Relaxed point defects in TeO3 (Pnma)

Each is one defect in a periodic cell, named by the atoms that it adds and removes. Nearby atoms may have rearranged, and its site needn't be the most stable one. Unless it was free, the lattice is the bulk crystal's, which may come from another functional.

One O vacancy (O47Te16, charge +2), loosely relaxed in r2SCAN:
63
Lattice="0 0 10.0124 -5.2011 -7.2524 5.0062 5.2011 -7.2524 5.0062" pbc="T T T"
O 0.149 -1.81 3.115
O 1.581 -4.075 3.447
O -1.021 -4.057 4.126
Te 2.596 -7.254 5.015
Te 2.595 -3.627 5.016
O 2.47 -5.441 5.635
O 0.984 -7.699 5.949
O -4.205 -7.61 5.885
O 0.984 -3.181 5.948
O 3.617 -7.689 6.583
O -1.687 -7.585 6.587
O -1.692 -3.308 6.588
O -0.185 -5.439 6.877
Te 0.008 -7.235 7.518
Te 0.006 -3.643 7.517
O 0.104 -9.059 8.126
O 0.102 -1.82 8.123
O -3.596 -6.817 8.443
O 1.602 -6.754 8.44
O 1.6 -4.122 8.443
O 1.626 -11.334 8.473
O -1.015 -11.328 9.066
O -0.997 -6.817 9.083
O 4.212 -6.758 9.098
O -0.998 -4.062 9.084
O 2.747 -8.926 9.257
O -2.475 -9.068 9.413
Te 2.61 -10.62 9.932
Te -2.6 -7.253 10.022
Te 2.599 -7.173 10.013
Te 2.597 -3.699 10.013
Te -2.601 -3.628 10.022
O -2.726 -5.441 10.632
O 2.458 -5.437 10.731
O 0.995 -10.517 10.889
O 1.015 -7.718 10.926
O 1.015 -3.157 10.927
O -4.193 -7.697 10.972
O 3.598 -7.738 11.545
O -1.582 -10.44 11.584
O -1.605 -7.69 11.61
O -1.602 -3.185 11.604
O -0.05 -12.69 11.875
O -0.149 -5.437 11.907
Te -0.003 -14.491 12.539
Te -0.003 -10.892 12.538
Te 0.012 -7.256 12.499
Te 5.178 -7.256 12.512
Te 0.011 -3.622 12.5
O 0.149 -9.07 13.126
O 1.6 -11.318 13.456
O -3.579 -6.791 13.482
O 1.586 -6.806 13.453
O -0.992 -11.367 14.105
O -1.018 -6.819 14.137
O 4.186 -6.804 14.071
O -2.457 -9.198 14.261
O 2.726 -9.063 14.419
Te -2.589 -7.506 14.938
O 1.008 -10.434 15.978
O -1.604 -10.392 16.551
O -0.115 -12.691 16.907
Te -0.024 -10.876 17.518

One O vacancy (O47Te16, charge +1, atomic moments summing to 0.8 μB), relaxed in r2SCAN:
63
Lattice="0 0 10.0124 -5.2011 -7.2524 5.0062 5.2011 -7.2524 5.0062" pbc="T T T"
O 0.14 -1.812 3.113
O 1.602 -4.065 3.431
O -0.986 -4.061 4.093
Te 2.597 -7.252 5.009
Te 2.596 -3.626 5.009
O 2.469 -5.44 5.627
O 0.987 -7.691 5.942
O -4.227 -7.646 5.909
O 0.985 -3.189 5.94
O 3.598 -7.684 6.588
O -1.649 -7.631 6.61
O -1.65 -3.259 6.612
O -0.175 -5.439 6.892
Te 0.009 -7.244 7.52
Te 5.195 -7.247 7.526
Te 0.006 -3.633 7.52
O 0.121 -9.063 8.123
O 0.119 -1.812 8.117
O 1.605 -11.326 8.423
O -3.595 -6.817 8.437
O 1.611 -6.786 8.439
O 1.607 -4.094 8.441
O -1.007 -11.319 9.072
O -0.989 -6.816 9.092
O 4.205 -6.786 9.094
O -0.99 -4.062 9.096
O 2.742 -9.01 9.344
O -2.47 -9.066 9.408
Te 2.601 -10.758 9.968
Te -2.601 -7.252 10.017
Te 2.598 -7.217 10.014
Te 2.595 -3.666 10.013
O -2.734 -5.44 10.626
O 2.458 -5.442 10.678
O 0.966 -10.471 10.919
O 1.006 -7.717 10.93
O 1.006 -3.162 10.928
O -4.201 -7.694 10.951
O -1.607 -10.447 11.593
O -1.608 -7.687 11.601
O 3.594 -7.731 11.562
O -1.605 -3.187 11.594
O -0.055 -12.69 11.885
O -0.126 -5.438 11.888
Te -0.009 -10.881 12.531
Te 0.011 -7.252 12.499
Te 5.181 -7.25 12.505
Te 0.009 -3.625 12.5
O 0.135 -9.066 13.127
O -3.599 -6.794 13.449
O 1.604 -6.811 13.439
O 1.6 -11.314 13.45
O -0.999 -11.345 14.099
O -0.983 -6.817 14.11
O 4.192 -6.808 14.076
O -2.466 -9.123 14.345
O 2.73 -9.063 14.412
Te 2.599 -10.878 15.023
Te -2.593 -7.38 14.973
O 0.995 -10.437 15.951
O -1.611 -10.402 16.565
O -0.154 -12.69 16.894
Te -0.022 -10.877 17.509

One Te vacancy (O48Te15, charge -6), loosely relaxed in r2SCAN:
63
Lattice="0 0 10.0124 -5.2011 -7.2524 5.0062 5.2011 -7.2524 5.0062" pbc="T T T"
Te 0.024 -3.529 2.56
O 0.149 -1.879 3.177
O 1.654 -4.163 3.449
O -1.06 -4.173 4.072
Te -2.71 -7.285 5.046
Te -2.601 -3.626 5.005
Te 2.6 -3.626 5.005
Te 2.649 -7.296 5.108
O -2.743 -5.408 5.607
O 2.452 -5.407 5.619
O -4.211 -7.71 5.874
O 0.882 -7.643 5.883
O 0.953 -3.199 5.913
O -1.597 -7.669 6.612
O 3.557 -7.731 6.561
O -1.593 -3.177 6.596
O -0.157 -5.418 6.902
Te -0.003 -10.88 7.511
Te 0 -7.252 7.507
Te 0.002 -3.624 7.504
O 0.155 -9.086 8.114
O 0.154 -1.832 8.138
O 1.592 -11.326 8.42
O 1.597 -6.835 8.402
O 1.607 -4.07 8.406
O -3.556 -6.772 8.454
O -0.954 -11.304 9.103
O -0.882 -6.861 9.132
O 4.209 -6.793 9.141
O -0.985 -4.081 9.068
O -2.452 -9.097 9.397
O 2.742 -9.096 9.408
Te -2.649 -7.207 9.906
Te 2.71 -7.218 9.968
Te 2.6 -3.626 10.011
O 2.37 -5.394 10.648
O -2.673 -5.401 10.69
O 1.059 -10.331 10.943
O 1.003 -3.203 10.904
O -4.192 -7.715 10.989
O 1.076 -7.627 10.952
O -1.583 -7.639 11.506
O -1.602 -3.197 11.549
O -1.655 -10.341 11.567
O 3.571 -7.696 11.673
O -0.149 -12.626 11.84
O -0.117 -5.399 11.976
Te -0.025 -10.975 12.456
Te 0 -7.252 12.514
Te 5.201 -7.251 12.514
O 0.116 -9.104 13.051
O -3.571 -6.809 13.354
O 1.602 -11.306 13.479
O 1.582 -6.865 13.521
O 4.19 -6.788 14.037
O -1.003 -11.3 14.124
O -1.076 -6.877 14.076
O 2.673 -9.102 14.337
O -2.372 -9.11 14.38
Te 2.6 -10.877 15.017
O 0.984 -10.422 15.96
O -1.609 -10.434 16.622
O -0.154 -12.672 16.889

One Te vacancy (O48Te15, charge -5, atomic moments summing to 0.8 μB), loosely relaxed in r2SCAN:
63
Lattice="0 0 10.0124 -5.2011 -7.2524 5.0062 5.2011 -7.2524 5.0062" pbc="T T T"
Te 0.019 -3.536 2.55
O 0.146 -1.85 3.161
O 1.645 -4.143 3.445
O -1.051 -4.15 4.071
Te -2.693 -7.276 5.043
Te -2.601 -3.626 5.004
Te 2.6 -3.625 5.004
Te 2.646 -7.284 5.095
O -2.739 -5.411 5.61
O 2.453 -5.409 5.616
O -4.207 -7.689 5.904
O 0.902 -7.649 5.893
O 0.959 -3.199 5.915
O -1.597 -7.669 6.608
O 3.592 -7.697 6.556
O -1.596 -3.179 6.591
O -0.152 -5.419 6.903
Te -0.002 -10.881 7.51
Te 0 -7.252 7.508
Te 0 -3.623 7.505
Te 0 0.001 7.507
O 0.151 -9.084 8.112
O 0.147 -1.829 8.138
O 1.594 -11.325 8.424
O 1.597 -6.835 8.406
O 1.605 -4.067 8.413
O -3.587 -6.804 8.457
O -0.96 -11.305 9.1
O -0.9 -6.855 9.124
O 4.206 -6.814 9.11
O -0.988 -4.077 9.071
O -2.453 -9.095 9.4
O 2.737 -9.093 9.406
Te -2.647 -7.218 9.919
Te 2.693 -7.227 9.972
Te 2.6 -3.626 10.011
O 2.387 -5.402 10.638
O -2.681 -5.406 10.674
O 1.048 -10.357 10.944
O 1.065 -7.637 10.949
O 1.007 -3.189 10.914
O -4.192 -7.716 10.989
O -1.587 -7.644 11.516
O -1.646 -10.363 11.571
O -1.603 -3.186 11.554
O 3.573 -7.694 11.659
O -0.146 -12.655 11.856
O -0.118 -5.4 11.967
Te -0.02 -10.967 12.466
Te -0.001 -7.252 12.514
O 0.116 -9.104 13.06
O -3.574 -6.81 13.369
O 1.603 -11.315 13.473
O 1.586 -6.86 13.512
O 4.19 -6.787 14.038
O -1.008 -11.314 14.114
O -1.065 -6.868 14.079
O -2.39 -9.101 14.39
O 2.682 -9.096 14.357
Te 2.6 -10.878 15.018
O 0.985 -10.426 15.956
O -1.606 -10.437 16.614
O -0.148 -12.675 16.89

One interstitial O atom (O49Te16, charge -2), loosely relaxed in r2SCAN:
65
Lattice="0 0 10.0124 -5.2011 -7.2524 5.0062 5.2011 -7.2524 5.0062" pbc="T T T"
Te -0.047 -3.614 2.562
O 0.313 -1.815 3.08
O 1.584 -4.08 3.45
O -1.006 -4.033 4.147
Te 2.599 -3.635 4.997
Te -2.589 -7.21 5.052
O 2.453 -5.457 5.596
O -2.583 -5.414 5.592
O 1.009 -7.707 5.927
O 1.01 -3.19 5.935
O -4.215 -7.617 5.967
O -1.576 -7.709 6.607
O 3.598 -7.737 6.559
O -1.547 -3.221 6.64
O -0.06 -5.45 6.916
Te 0.028 -10.882 7.52
Te 0.027 -7.255 7.516
Te 0.038 -3.633 7.529
Te 5.156 -7.267 7.563
O 0.163 -9.069 8.147
O 0.202 -1.817 8.139
O 1.617 -6.854 8.445
O -3.616 -6.804 8.449
O 1.62 -11.282 8.452
O 1.628 -4.079 8.46
O -1.054 -11.357 9.024
O 3.082 -9.068 8.982
O -1.055 -6.777 9.02
O 4.188 -6.842 9.14
O -0.966 -4.059 9.113
O -2.42 -9.068 9.404
Te 2.566 -10.656 10.043
Te 2.564 -7.474 10.04
Te -2.601 -7.25 10.001
Te -2.59 -3.622 10.001
Te 2.612 -3.672 10.062
O 2.625 -5.474 10.603
O -2.743 -5.431 10.605
O 0.794 -11.069 10.825
O 0.786 -7.06 10.816
O 1.827 -9.062 10.921
O -4.188 -7.692 10.938
O 0.988 -3.267 10.978
O -1.654 -10.46 11.595
O -1.653 -7.682 11.596
O 3.673 -7.685 11.628
O -1.605 -3.148 11.567
O -0.351 -12.748 12.063
O -0.35 -5.382 12.07
Te -0.022 -10.911 12.496
Te -5.16 -7.251 12.533
Te -0.021 -7.224 12.492
O 0.147 -9.069 13.016
O 1.617 -11.298 13.425
O 1.626 -6.846 13.41
O -3.569 -6.806 13.456
O -0.957 -11.223 14.119
O -0.954 -6.913 14.116
O 4.232 -6.824 14.111
O 2.737 -9.069 14.38
O -2.503 -9.067 14.491
Te 2.61 -7.263 15.004
O 1.011 -10.434 15.944
O -1.571 -10.424 16.616
O -0.063 -12.685 16.932

One interstitial O atom (O49Te16, charge -1, atomic moments summing to 0.9 μB), loosely relaxed in r2SCAN:
65
Lattice="0 0 10.0124 -5.2011 -7.2524 5.0062 5.2011 -7.2524 5.0062" pbc="T T T"
Te -0.04 -3.624 2.535
O 0.189 -1.82 3.114
O 1.577 -4.071 3.442
O -1.031 -4.051 4.1
Te -2.588 -7.227 5.06
O 2.461 -5.456 5.58
O -2.695 -5.407 5.629
O 1.011 -7.702 5.918
O 1.024 -3.194 5.929
O -4.205 -7.665 5.967
O -1.576 -7.692 6.607
O 3.59 -7.714 6.561
O -1.49 -3.254 6.587
O -0.062 -5.448 6.907
Te 0.038 -10.882 7.512
Te 0.039 -7.251 7.514
Te 5.161 -7.265 7.542
Te 0.07 -3.636 7.529
O 0.142 -9.069 8.133
O 0.207 -1.816 8.132
O -3.624 -6.814 8.445
O 1.614 -11.317 8.453
O 1.613 -6.822 8.456
O 1.65 -4.082 8.461
O -1.051 -11.369 9.014
O -1.047 -6.766 9.019
O 2.82 -9.073 9.077
O 4.169 -6.842 9.106
O -0.963 -4.052 9.091
O -2.419 -9.066 9.393
Te -2.594 -10.885 9.99
Te -2.593 -7.249 9.991
Te -2.589 -3.621 9.985
Te 2.566 -10.752 10.056
Te 2.568 -7.39 10.065
Te 2.61 -3.66 10.064
O 2.503 -5.483 10.634
O -2.737 -5.427 10.588
O 0.748 -10.741 10.78
O 0.734 -7.412 10.777
O -4.176 -7.688 10.936
O 0.994 -3.223 10.97
O 2.143 -9.052 11.332
O -1.663 -10.469 11.604
O -1.674 -7.664 11.616
O 3.72 -7.613 11.601
O -1.608 -3.172 11.561
O -0.214 -12.724 11.968
O -0.207 -5.415 11.964
Te -0.039 -10.898 12.51
Te -5.125 -7.241 12.538
Te -0.041 -7.242 12.509
O 0.082 -9.072 13.087
O 1.62 -11.282 13.389
O 1.621 -6.857 13.383
O -3.547 -6.797 13.468
O -0.975 -11.297 14.121
O -0.971 -6.844 14.122
O 4.245 -6.831 14.104
O 2.747 -9.066 14.374
O -2.479 -9.068 14.475
Te 2.613 -7.26 14.989
O 1.01 -10.43 15.928
O -1.576 -10.443 16.611
O -0.058 -12.682 16.919

One interstitial Te atom (O48Te17, charge +6), loosely relaxed in r2SCAN:
65
Lattice="0 0 10.0124 -5.2011 -7.2524 5.0062 5.2011 -7.2524 5.0062" pbc="T T T"
O 0.119 -1.849 3.139
O 1.451 -4.189 3.584
O -0.956 -4.152 4.122
Te 0.424 -5.446 4.935
Te -2.721 -7.275 5.064
O 2.342 -5.442 5.524
O -2.666 -5.442 5.674
O 0.919 -7.4 5.834
O 0.923 -3.483 5.836
O -4.314 -7.709 5.946
O -1.61 -7.736 6.588
O -1.604 -3.146 6.58
O 3.535 -7.728 6.671
O -0.2 -5.442 6.807
Te -0.06 -7.383 7.623
Te 5.188 -7.238 7.555
Te -0.059 -3.501 7.623
O 0.152 -9.141 8.179
O 0.146 -1.743 8.176
O 1.615 -11.353 8.445
O -3.586 -6.788 8.406
O 1.576 -6.833 8.395
O 1.576 -4.048 8.401
O -0.974 -11.374 9.086
O -1.014 -6.771 9.126
O 4.229 -6.811 9.125
O -1.015 -4.106 9.129
O -2.482 -9.009 9.311
O 2.748 -9.095 9.391
Te -2.428 -10.714 10.019
Te -2.668 -7.2 10.009
Te 2.618 -7.249 10.004
Te 2.481 -10.86 10.068
O 2.403 -5.441 10.592
O -2.79 -5.44 10.692
O -4.22 -7.798 10.929
O 1 -7.746 10.889
O 1.003 -3.133 10.892
O 0.89 -10.425 10.953
O -1.682 -7.711 11.587
O -1.68 -3.162 11.583
O -1.664 -10.408 11.673
O 3.541 -7.642 11.651
O -0.215 -12.692 11.897
O -0.151 -5.438 11.905
Te -0.035 -7.313 12.365
Te -0.036 -3.566 12.366
Te -0.013 -10.896 12.561
O 0.123 -9.034 13.151
O 1.614 -11.343 13.415
O -3.583 -6.781 13.446
O 1.453 -6.688 13.59
O -0.972 -11.323 14.132
O 4.23 -6.758 14.092
O -0.956 -6.725 14.132
O 2.717 -9.119 14.317
O -2.449 -9.037 14.402
Te -2.582 -10.884 15.01
Te 2.532 -10.932 15.015
Te 2.776 -7.417 15.026
O 0.981 -10.335 15.935
O -1.656 -10.489 16.653
O -0.105 -12.692 16.839
Te 0.013 -14.471 17.479
Te 0.013 -10.915 17.48

One interstitial Te atom (O48Te17, charge +4), loosely relaxed in r2SCAN:
65
Lattice="0 0 10.0124 -5.2011 -7.2524 5.0062 5.2011 -7.2524 5.0062" pbc="T T T"
O 0.147 -1.823 3.119
O 1.47 -4.122 3.572
O -1.052 -4.013 3.999
Te 0.324 -5.447 5.006
O 2.397 -5.462 5.531
O -2.497 -5.462 5.598
O -4.26 -7.694 5.944
O 0.946 -7.488 5.921
O 0.947 -3.452 5.921
O -1.572 -7.706 6.588
O 3.572 -7.724 6.649
O -1.562 -3.216 6.577
O -0.143 -5.458 7.095
Te -5.197 -7.251 7.551
Te -0.029 -7.36 7.662
Te -0.034 -3.569 7.672
O 0.146 -9.145 8.196
O 0.147 -1.783 8.192
O 1.618 -6.86 8.448
O -3.573 -6.808 8.426
O 1.592 -11.367 8.455
O 1.61 -4.067 8.462
O -0.977 -11.38 9.094
O 4.24 -6.818 9.13
O -1.004 -6.825 9.179
O -1.008 -4.096 9.19
O 2.751 -9.078 9.417
O -2.489 -9.046 9.35
Te 2.535 -10.857 10.033
Te -2.47 -10.782 10.024
Te 2.632 -7.262 10.029
Te -2.656 -7.239 10.031
O 2.434 -5.462 10.646
O -2.781 -5.462 10.699
O 1.007 -7.76 10.909
O 1.01 -3.156 10.911
O 0.94 -10.478 10.951
O -4.221 -7.807 10.952
O -1.667 -7.754 11.582
O -1.673 -3.164 11.582
O -1.632 -10.452 11.657
O 3.557 -7.691 11.655
O -0.158 -12.711 11.894
O -0.129 -5.457 11.967
Te -0.034 -7.349 12.402
Te -0.038 -3.567 12.399
Te -5.195 -7.247 12.501
Te 0.004 -10.921 12.56
O 0.149 -9.099 13.129
O 1.629 -11.364 13.434
O -3.608 -6.814 13.456
O 1.472 -6.795 13.572
O -1.051 -6.902 14.011
O -0.96 -11.355 14.138
O 4.219 -6.8 14.095
O -2.439 -9.097 14.423
O 2.715 -9.128 14.358
Te -2.568 -10.913 15.038
Te 2.539 -10.933 15.04
Te 2.722 -7.392 15.031
Te -2.664 -7.318 15.037
O 0.972 -10.373 15.955
O -1.644 -10.488 16.664
O -0.126 -12.714 16.861
Te 0.007 -10.93 17.51

One interstitial Te atom (O48Te17, charge +5, atomic moments summing to 0.9 μB), loosely relaxed in r2SCAN:
65
Lattice="0 0 10.0124 -5.2011 -7.2524 5.0062 5.2011 -7.2524 5.0062" pbc="T T T"
Te 0.002 -0.002 2.556
O 0.14 -1.842 3.137
O 1.469 -4.158 3.585
O -1.013 -4.079 4.053
Te -2.685 -7.306 5.048
Te 0.406 -5.464 4.992
O 2.385 -5.464 5.531
O -2.571 -5.462 5.641
O 0.937 -7.445 5.889
O 0.942 -3.483 5.891
O -4.283 -7.71 5.952
O -1.583 -7.732 6.593
O -1.575 -3.19 6.583
O 3.557 -7.737 6.671
O -0.168 -5.461 6.989
Te -0.044 -7.378 7.657
Te -0.044 -3.548 7.659
O 0.156 -9.153 8.196
O 0.152 -1.773 8.193
O 1.6 -6.856 8.433
O -3.573 -6.806 8.425
O 1.597 -4.068 8.442
O 1.608 -11.37 8.453
O -0.967 -11.388 9.096
O 4.24 -6.823 9.136
O -1.004 -6.806 9.168
O -1.005 -4.114 9.173
O -2.475 -9.036 9.334
O 2.754 -9.095 9.409
Te -2.441 -10.758 10.025
Te 2.628 -7.266 10.024
Te -2.657 -7.23 10.029
Te 2.516 -10.87 10.053
O 2.424 -5.462 10.628
O -2.78 -5.462 10.711
O -4.215 -7.822 10.948
O 1.007 -7.767 10.908
O 1.011 -3.151 10.91
O 0.92 -10.464 10.956
O -1.674 -7.747 11.593
O -1.672 -3.17 11.591
O -1.644 -10.442 11.673
O 3.551 -7.674 11.664
O -0.18 -12.713 11.902
O -0.126 -5.459 11.95
Te -0.034 -7.346 12.392
Te -0.033 -3.575 12.392
Te -5.187 -7.243 12.492
Te 0.003 -10.92 12.567
O 0.142 -9.082 13.147
O 1.63 -11.365 13.432
O -3.592 -6.809 13.455
O 1.467 -6.761 13.593
O -0.96 -11.35 14.144
O -1.013 -6.836 14.065
O 4.234 -6.787 14.1
O 2.725 -9.137 14.343
O -2.44 -9.078 14.418
Te -2.572 -10.907 15.031
Te 2.543 -10.945 15.037
Te 2.761 -7.416 15.034
O 0.985 -10.356 15.953
O -1.646 -10.499 16.667
O -0.112 -12.713 16.85
Te 0.015 -10.934 17.5

One interstitial Te atom (O48Te17, charge +3, atomic moments summing to 0.9 μB), loosely relaxed in r2SCAN:
65
Lattice="0 0 10.0124 -5.2011 -7.2524 5.0062 5.2011 -7.2524 5.0062" pbc="T T T"
Te 0.003 -0.004 2.546
O 0.156 -1.822 3.124
O 1.468 -4.111 3.559
O -1.055 -4.003 4.006
Te 0.347 -5.457 5.017
O 2.417 -5.464 5.518
O -2.523 -5.46 5.59
O -4.273 -7.692 5.941
O 0.947 -7.481 5.938
O 0.949 -3.451 5.94
O -1.585 -7.703 6.59
O -1.583 -3.221 6.585
O 3.577 -7.729 6.655
O -0.151 -5.462 7.1
Te -0.039 -7.362 7.664
Te -0.042 -3.564 7.667
O 0.152 -9.149 8.201
O 0.147 -1.776 8.195
O 1.599 -11.364 8.445
O -3.578 -6.802 8.429
O 1.613 -6.854 8.453
O 1.603 -4.067 8.469
O -0.969 -11.38 9.083
O 4.238 -6.818 9.131
O -1.003 -6.817 9.187
O -1.004 -4.1 9.197
O -2.475 -9.033 9.341
O 2.75 -9.073 9.409
Te 2.534 -10.856 10.034
Te -2.463 -10.773 10.021
Te 2.626 -7.264 10.026
Te -2.655 -7.239 10.031
O -2.788 -5.461 10.702
O 2.436 -5.464 10.65
O 0.929 -10.484 10.947
O -4.224 -7.807 10.945
O 1.009 -7.767 10.906
O 1.012 -3.151 10.914
O -1.673 -7.763 11.578
O 3.562 -7.692 11.648
O -1.677 -3.156 11.584
O -1.624 -10.451 11.663
O -0.159 -12.714 11.902
O -0.139 -5.457 11.966
Te -0.038 -7.348 12.402
Te -0.04 -3.572 12.404
Te -5.192 -7.245 12.498
Te 0.005 -10.92 12.563
O 0.153 -9.1 13.128
O 1.63 -11.366 13.44
O -3.604 -6.817 13.448
O 1.473 -6.81 13.569
O -1.057 -6.912 14.013
O -0.96 -11.358 14.142
O 4.228 -6.798 14.086
O -2.444 -9.102 14.419
O 2.728 -9.139 14.351
Te -2.571 -10.912 15.037
Te 2.546 -10.934 15.041
Te 2.734 -7.397 15.027
Te -2.667 -7.318 15.038
O 0.974 -10.371 15.95
O -1.637 -10.484 16.658
O -0.123 -12.712 16.851
Te 0.011 -10.93 17.508

O in place of one Te atom (O49Te15, charge +2, atomic moments summing to 1.8 μB), loosely relaxed in r2SCAN:
64
Lattice="0 0 10.0124 -5.2011 -7.2524 5.0062 5.2011 -7.2524 5.0062" pbc="T T T"
O 0.267 -1.786 3.298
O 1.655 -4.097 3.403
O -0.934 -4.004 4.065
O -2.683 -5.466 5.588
O 2.449 -5.454 5.606
O 0.943 -7.697 5.89
O 1.008 -3.199 5.915
O -1.679 -7.722 6.511
O -1.604 -3.205 6.554
O 3.642 -7.645 6.65
O -0.158 -5.449 6.861
Te -0.04 -7.256 7.47
O 3.751 -6.454 7.528
Te 0.002 -3.634 7.484
O -4.123 -8.137 7.583
O 0.095 -9.057 8.094
O 0.116 -1.81 8.089
O -3.778 -7.082 8.311
O 1.632 -11.32 8.405
O 1.49 -6.772 8.449
O 1.622 -4.035 8.414
O 4.135 -6.906 8.771
O -1.11 -6.785 8.999
O -0.977 -11.325 9.069
O -0.947 -4.054 9.1
O 2.754 -9.052 9.323
O -2.434 -9.08 9.403
Te -2.577 -10.901 10.019
Te 2.614 -10.845 9.969
Te 2.546 -7.256 9.956
Te -2.577 -3.639 10.001
Te -2.572 -7.308 10.082
O -2.79 -5.48 10.567
O 2.471 -5.444 10.601
O 0.951 -7.731 10.845
O 1.048 -10.363 10.907
O -4.224 -7.692 10.924
O 1.043 -3.096 10.958
O 3.611 -7.705 11.477
O -1.593 -10.419 11.571
O -1.557 -3.202 11.598
O 0.114 -12.629 11.747
O -1.605 -7.684 11.658
O -0.088 -5.489 11.819
Te 0.04 -10.894 12.468
Te 0.086 -7.302 12.455
Te 5.155 -7.262 12.501
Te 0.051 -3.724 12.469
O 0.147 -9.08 13.132
O 1.644 -11.325 13.442
O 1.687 -6.854 13.362
O -3.649 -6.769 13.496
O -0.99 -11.345 14.044
O -0.847 -6.731 14.026
O 4.223 -6.848 14.113
O -2.56 -9.015 14.374
O 2.805 -9.058 14.472
Te -2.417 -7.191 14.857
Te -2.577 -10.888 14.989
Te 2.58 -7.252 15.011
O 1.027 -10.451 15.945
O -1.578 -10.43 16.544
O -0.136 -12.707 16.897
Te 0.011 -10.888 17.504

O in place of one Te atom (O49Te15, charge +4), loosely relaxed in r2SCAN:
64
Lattice="0 0 10.0124 -5.2011 -7.2524 5.0062 5.2011 -7.2524 5.0062" pbc="T T T"
O 0.503 -1.247 2.625
O 1.69 -4.063 3.394
O -0.83 -3.867 4.062
Te -2.528 -3.552 4.958
O -2.504 -5.398 5.486
O 2.486 -5.531 5.671
O 0.796 -7.696 5.825
O 1.065 -3.231 5.957
O -1.548 -3.16 6.546
O -1.766 -7.698 6.564
O 2.935 -7.93 6.934
O -3.971 -6.208 6.925
O -0.165 -5.457 6.887
O 4.046 -7.369 7.423
Te -0.096 -7.266 7.486
Te 0.025 -3.652 7.513
O 0.1 -9.056 8.117
O 0.145 -1.827 8.123
O -4.141 -7.55 8.219
O 1.671 -11.282 8.422
O 1.651 -4.051 8.441
O 1.377 -6.719 8.545
O 3.97 -6.73 8.649
O -1.273 -6.779 8.968
O -0.957 -11.355 9.1
O -0.936 -4.083 9.121
O 2.786 -9 9.325
O -2.418 -9.107 9.467
Te 2.492 -7.251 10.001
Te -2.55 -3.676 10.031
Te -2.545 -10.954 10.058
Te -2.547 -7.357 10.215
O -2.787 -5.511 10.646
O 2.547 -5.457 10.61
O 1.078 -10.433 10.93
O 0.932 -7.803 10.899
O -4.247 -7.713 10.945
O 1.058 -3.152 10.949
O 3.582 -7.7 11.517
O -1.52 -10.569 11.621
O -1.497 -3.198 11.611
O 0.155 -12.775 11.718
O -1.604 -7.793 11.75
O -0.093 -5.565 11.772
Te 0.09 -3.841 12.435
Te 0.117 -10.843 12.538
Te 0.078 -7.333 12.499
Te 5.116 -7.279 12.563
O 0.191 -9.079 13.212
O 1.676 -6.81 13.347
O 1.685 -11.38 13.454
O -3.695 -6.757 13.568
O -0.866 -6.711 14.016
O -0.91 -11.361 14.079
O 4.194 -6.921 14.23
O 2.738 -9.105 14.43
O -2.501 -9.024 14.373
Te -2.426 -7.198 14.876
Te -2.523 -10.884 14.984
Te 2.473 -7.307 14.983
O 1.063 -10.471 15.971
O -1.547 -10.434 16.553
O -0.138 -12.727 16.965
Te 0.031 -10.894 17.531

O in place of one Te atom (O49Te15, charge -2, atomic moments summing to 1.7 μB), loosely relaxed in r2SCAN:
64
Lattice="0 0 10.0124 -5.2011 -7.2524 5.0062 5.2011 -7.2524 5.0062" pbc="T T T"
Te 0.042 -3.63 2.543
O 0.251 -1.945 3.225
O 1.653 -4.181 3.477
O -1.033 -4.173 4.068
Te 2.57 -7.205 4.993
Te -2.582 -3.642 5.005
Te -2.672 -7.27 5.065
O -2.711 -5.427 5.632
O 2.512 -5.423 5.662
O 0.963 -7.656 5.912
O 0.993 -3.195 5.916
O -4.119 -7.715 6.088
O -1.565 -7.711 6.586
O -1.565 -3.162 6.567
O 3.348 -7.846 6.823
O -0.131 -5.426 6.891
Te 0.014 -10.867 7.515
Te -0.018 -7.242 7.51
Te 0.015 -3.622 7.502
O 4.393 -7.422 7.584
O 0.174 -9.06 8.115
O 0.149 -1.806 8.114
O 1.614 -11.313 8.428
O -3.612 -6.769 8.363
O 1.557 -6.802 8.441
O 1.624 -4.066 8.412
O 4.036 -6.708 8.825
O -0.954 -11.294 9.104
O -0.942 -6.829 9.108
O -0.971 -4.046 9.08
O -2.454 -9.068 9.355
O 2.793 -9.065 9.38
Te -2.654 -7.224 9.897
Te -2.573 -10.847 10.016
Te 2.554 -7.277 10.002
Te -2.582 -3.614 10.022
O 2.523 -5.458 10.593
O -2.735 -5.42 10.608
O 1.09 -10.298 10.932
O -4.249 -7.657 10.906
O 0.968 -7.666 10.937
O 1.025 -3.266 10.923
O -1.666 -7.641 11.533
O -1.622 -10.329 11.564
O 3.596 -7.672 11.572
O -1.571 -3.212 11.583
O -0.056 -12.58 11.784
O -0.113 -5.446 11.923
Te 0.016 -10.922 12.447
Te -0.079 -7.271 12.509
Te -5.19 -7.245 12.501
O 0.122 -9.083 13.086
O 1.571 -6.856 13.433
O -3.609 -6.811 13.437
O 1.646 -11.234 13.455
O -0.975 -11.3 14.09
O -1.053 -6.861 14.095
O 4.203 -6.813 14.099
O -2.439 -9.079 14.391
O 2.792 -9.029 14.477
Te -2.571 -10.876 14.999
O 1.01 -10.419 15.96
O -1.599 -10.455 16.608
O -0.145 -12.678 16.916
